Relaxed structures from a DFT study of Ge on Nb's site in Nb (Im-3m)

They can include metastable forms and reference structures, such as a clean host or a free molecule. Learned potentials proposed many of the starting structures, and made any amorphous part.

A periodic cell (GeNb215), relaxed in r2SCAN:
216
Lattice="-9.9131 9.9131 9.9131 9.9131 -9.9131 9.9131 9.9131 9.9131 -9.9131" pbc="T T T"
Nb 8.26 8.26 -8.26
Nb 6.595 6.595 -6.595
Nb 9.913 6.612 -6.612
Nb 6.612 9.913 -6.612
Nb 4.957 4.957 -4.957
Nb 8.261 4.958 -4.958
Nb 11.565 4.958 -4.958
Nb 4.958 8.261 -4.958
Nb 8.266 8.266 -4.976
Nb 4.958 11.565 -4.958
Nb 3.318 3.318 -3.318
Nb 6.609 3.302 -3.302
Nb 9.913 3.303 -3.303
Nb 13.217 3.302 -3.302
Nb 3.302 6.609 -3.302
Nb 6.611 6.611 -3.304
Nb 9.913 6.611 -3.309
Nb 3.303 9.913 -3.303
Nb 6.611 9.913 -3.309
Nb 3.302 13.217 -3.302
Nb 1.653 1.653 -1.653
Nb 8.257 1.653 -1.653
Nb 11.57 1.653 -1.653
Nb 4.955 4.955 -1.652
Nb 8.261 4.957 -1.652
Nb 11.565 4.957 -1.652
Nb 1.653 8.257 -1.653
Nb 4.957 8.261 -1.652
Nb 8.26 8.26 -1.657
Nb 1.653 11.57 -1.653
Nb 4.957 11.565 -1.652
Nb 4.937 1.647 -1.647
Nb 14.889 1.647 -1.647
Nb 1.647 4.937 -1.647
Nb 1.647 14.889 -1.647
Ge 0 0 0
Nb 3.27 0 0
Nb 6.612 0 0
Nb 9.913 0 0
Nb 13.215 0 0
Nb 16.556 0 0
Nb 0 3.27 0
Nb 3.301 3.301 0
Nb 6.604 3.302 0
Nb 9.913 3.304 0
Nb 13.222 3.302 0
Nb 0 6.612 0
Nb 3.302 6.604 0
Nb 6.61 6.61 0
Nb 9.913 6.609 0
Nb 0 9.913 0
Nb 3.304 9.913 0
Nb 6.609 9.913 0
Nb 0 13.215 0
Nb 3.302 13.222 0
Nb 0 16.556 0
Nb 4.937 -1.647 1.647
Nb 14.889 -1.647 1.647
Nb 4.937 1.647 1.647
Nb 14.889 1.647 1.647
Nb -1.647 4.937 1.647
Nb 1.647 4.937 1.647
Nb -1.647 14.889 1.647
Nb 1.647 14.889 1.647
Nb 1.653 -1.653 1.653
Nb 8.257 -1.653 1.653
Nb 11.57 -1.653 1.653
Nb -1.653 1.653 1.653
Nb 1.653 1.653 1.653
Nb 8.257 1.653 1.653
Nb 11.57 1.653 1.653
Nb 4.955 4.955 1.652
Nb 8.261 4.957 1.652
Nb 11.565 4.957 1.652
Nb -1.653 8.257 1.653
Nb 1.653 8.257 1.653
Nb 4.957 8.261 1.652
Nb 8.26 8.26 1.657
Nb -1.653 11.57 1.653
Nb 1.653 11.57 1.653
Nb 4.957 11.565 1.652
Nb 3.318 -3.318 3.318
Nb 6.609 -3.302 3.302
Nb 9.913 -3.303 3.303
Nb 13.217 -3.302 3.302
Nb 0 0 3.27
Nb 3.301 0 3.301
Nb 6.604 0 3.302
Nb 9.913 0 3.304
Nb 13.222 0 3.302
Nb -3.318 3.318 3.318
Nb 0 3.301 3.301
Nb 3.318 3.318 3.318
Nb 6.609 3.302 3.302
Nb 9.913 3.303 3.303
Nb 13.217 3.302 3.302
Nb -3.302 6.609 3.302
Nb 0 6.604 3.302
Nb 3.302 6.609 3.302
Nb 6.611 6.611 3.304
Nb 9.913 6.611 3.309
Nb -3.303 9.913 3.303
Nb 0 9.913 3.304
Nb 3.303 9.913 3.303
Nb 6.611 9.913 3.309
Nb -3.302 13.217 3.302
Nb 0 13.222 3.302
Nb 3.302 13.217 3.302
Nb 1.647 -1.647 4.937
Nb -1.647 1.647 4.937
Nb 1.647 1.647 4.937
Nb 4.957 -4.957 4.957
Nb 8.261 -4.958 4.958
Nb 11.565 -4.958 4.958
Nb 4.955 -1.652 4.955
Nb 8.261 -1.652 4.957
Nb 11.565 -1.652 4.957
Nb 4.955 1.652 4.955
Nb 8.261 1.652 4.957
Nb 11.565 1.652 4.957
Nb -4.957 4.957 4.957
Nb -1.652 4.955 4.955
Nb 1.652 4.955 4.955
Nb 4.957 4.957 4.957
Nb 8.261 4.958 4.958
Nb 11.565 4.958 4.958
Nb -4.958 8.261 4.958
Nb -1.652 8.261 4.957
Nb 1.652 8.261 4.957
Nb 4.958 8.261 4.958
Nb 8.266 8.266 4.976
Nb -4.958 11.565 4.958
Nb -1.652 11.565 4.957
Nb 1.652 11.565 4.957
Nb 4.958 11.565 4.958
Nb 6.595 -6.595 6.595
Nb 9.913 -6.612 6.612
Nb 3.302 -3.302 6.609
Nb 6.611 -3.304 6.611
Nb 9.913 -3.309 6.611
Nb 0 0 6.612
Nb 3.302 0 6.604
Nb 6.61 0 6.61
Nb 9.913 0 6.609
Nb -3.302 3.302 6.609
Nb 0 3.302 6.604
Nb 3.302 3.302 6.609
Nb 6.611 3.304 6.611
Nb 9.913 3.309 6.611
Nb -6.595 6.595 6.595
Nb -3.304 6.611 6.611
Nb 0 6.61 6.61
Nb 3.304 6.611 6.611
Nb 6.595 6.595 6.595
Nb 9.913 6.612 6.612
Nb -6.612 9.913 6.612
Nb -3.309 9.913 6.611
Nb 0 9.913 6.609
Nb 3.309 9.913 6.611
Nb 6.612 9.913 6.612
Nb 8.26 -8.26 8.26
Nb 4.958 -4.958 8.261
Nb 8.266 -4.976 8.266
Nb 1.653 -1.653 8.257
Nb 4.957 -1.652 8.261
Nb 8.26 -1.657 8.26
Nb -1.653 1.653 8.257
Nb 1.653 1.653 8.257
Nb 4.957 1.652 8.261
Nb 8.26 1.657 8.26
Nb -4.958 4.958 8.261
Nb -1.652 4.957 8.261
Nb 1.652 4.957 8.261
Nb 4.958 4.958 8.261
Nb 8.266 4.976 8.266
Nb -8.26 8.26 8.26
Nb -4.976 8.266 8.266
Nb -1.657 8.26 8.26
Nb 1.657 8.26 8.26
Nb 4.976 8.266 8.266
Nb 8.26 8.26 8.26
Nb 6.612 -6.612 9.913
Nb 3.303 -3.303 9.913
Nb 6.611 -3.309 9.913
Nb 0 0 9.913
Nb 3.304 0 9.913
Nb 6.609 0 9.913
Nb -3.303 3.303 9.913
Nb 0 3.304 9.913
Nb 3.303 3.303 9.913
Nb 6.611 3.309 9.913
Nb -6.612 6.612 9.913
Nb -3.309 6.611 9.913
Nb 0 6.609 9.913
Nb 3.309 6.611 9.913
Nb 6.612 6.612 9.913
Nb 4.958 -4.958 11.565
Nb 1.653 -1.653 11.57
Nb 4.957 -1.652 11.565
Nb -1.653 1.653 11.57
Nb 1.653 1.653 11.57
Nb 4.957 1.652 11.565
Nb -4.958 4.958 11.565
Nb -1.652 4.957 11.565
Nb 1.652 4.957 11.565
Nb 4.958 4.958 11.565
Nb 3.302 -3.302 13.217
Nb 0 0 13.215
Nb 3.302 0 13.222
Nb -3.302 3.302 13.217
Nb 0 3.302 13.222
Nb 3.302 3.302 13.217
Nb 1.647 -1.647 14.889
Nb -1.647 1.647 14.889
Nb 1.647 1.647 14.889
Nb 0 0 16.556
